Relaxed surfaces of CsRu2P2 (I4/mmm)

Miller indices refer to the conventional cell with roughly a = 4.0 Å, c = 13.9 Å. A slab's termination, or an adsorbate's site, needn't be the most stable one. Unless it was free, the lattice is the bulk crystal's, which may come from another functional.

A (001) slab (4 Cs, 8 P and 8 Ru atoms), relaxed in RPBE:
20
Lattice="5.7914 0 0 0 5.7914 0 0 0 30.8781" pbc="T T F"
Cs 0 0 8.547
P 2.896 0 10.704
P 0 2.896 10.704
Ru 1.448 1.448 11.813
Ru 4.343 1.448 11.813
Ru 1.448 4.343 11.813
Ru 4.343 4.343 11.813
P 0 0 12.924
P 2.896 2.896 12.915
Cs 2.896 0 15.439
Cs 0 2.896 15.439
P 0 0 17.963
P 2.896 2.896 17.955
Ru 1.447 1.447 19.065
Ru 4.344 1.447 19.065
Ru 1.447 4.344 19.065
Ru 4.344 4.344 19.065
P 2.896 0 20.174
P 0 2.896 20.174
Cs 2.896 2.896 22.331

A (001) slab with H added as an adsorbate (4 Cs, 1 H, 8 P and 8 Ru atoms), relaxed in RPBE with the first 17 atoms held:
21
Lattice="5.7914 0 0 0 5.7914 0 0 0 30.8781" pbc="T T F"
Cs 0 0 7.297
P 2.896 0 9.454
P 0 2.896 9.454
Ru 1.448 1.448 10.563
Ru 4.343 1.448 10.563
Ru 1.448 4.343 10.563
Ru 4.343 4.343 10.563
P 0 0 11.674
P 2.896 2.896 11.665
Cs 2.896 0 14.189
Cs 0 2.896 14.189
P 0 0 16.713
P 2.896 2.896 16.705
Ru 1.447 1.447 17.815
Ru 4.344 1.447 17.815
Ru 1.447 4.344 17.815
Ru 4.344 4.344 17.815
P 0 2.896 18.866
P 2.896 0 19.015
H 0 2.896 20.351
Cs 2.896 2.896 21.095

A (001) slab with H added as an adsorbate (4 Cs, 1 H, 8 P and 8 Ru atoms), relaxed in RPBE with the first 17 atoms held:
21
Lattice="5.7914 0 0 0 5.7914 0 0 0 30.8781" pbc="T T F"
Cs 0 0 7.297
P 2.896 0 9.454
P 0 2.896 9.454
Ru 1.448 1.448 10.563
Ru 4.343 1.448 10.563
Ru 1.448 4.343 10.563
Ru 4.343 4.343 10.563
P 0 0 11.674
P 2.896 2.896 11.665
Cs 2.896 0 14.189
Cs 0 2.896 14.189
P 0 0 16.713
P 2.896 2.896 16.705
Ru 1.447 1.447 17.815
Ru 4.344 1.447 17.815
Ru 1.447 4.344 17.815
Ru 4.344 4.344 17.815
P 5.759 2.944 18.962
P 2.944 5.759 18.962
H 1.147 1.147 19.351
Cs 2.932 2.932 21.126

A (001) slab with CO added as an adsorbate (1 C, 4 Cs, 1 O, 8 P and 8 Ru atoms), relaxed in RPBE with the first 17 atoms held:
22
Lattice="5.7914 0 0 0 5.7914 0 0 0 30.8781" pbc="T T F"
Cs 0 0 7.297
P 2.896 0 9.454
P 0 2.896 9.454
Ru 1.448 1.448 10.563
Ru 4.343 1.448 10.563
Ru 1.448 4.343 10.563
Ru 4.343 4.343 10.563
P 0 0 11.674
P 2.896 2.896 11.665
Cs 2.896 0 14.189
Cs 0 2.896 14.189
P 0 0 16.713
P 2.896 2.896 16.705
Ru 1.447 1.447 17.815
Ru 4.344 1.447 17.815
Ru 1.447 4.344 17.815
Ru 4.344 4.344 17.815
P 5.79 2.897 18.915
P 2.897 5.79 18.915
Cs 2.859 2.86 21.174
C 5.246 5.227 22.559
O 0.256 0.255 22.668

A (001) slab with CO added as an adsorbate (1 C, 4 Cs, 1 O, 8 P and 8 Ru atoms), relaxed in RPBE with the first 17 atoms held:
22
Lattice="5.7914 0 0 0 5.7914 0 0 0 30.8781" pbc="T T F"
Cs 0 0 7.297
P 2.896 0 9.454
P 0 2.896 9.454
Ru 1.448 1.448 10.563
Ru 4.343 1.448 10.563
Ru 1.448 4.343 10.563
Ru 4.343 4.343 10.563
P 0 0 11.674
P 2.896 2.896 11.665
Cs 2.896 0 14.189
Cs 0 2.896 14.189
P 0 0 16.713
P 2.896 2.896 16.705
Ru 1.447 1.447 17.815
Ru 4.344 1.447 17.815
Ru 1.447 4.344 17.815
Ru 4.344 4.344 17.815
P 2.896 0 18.916
P 0 2.896 18.916
Cs 2.892 2.892 21.169
C 1.795 1.795 24.642
O 1.527 1.527 25.725
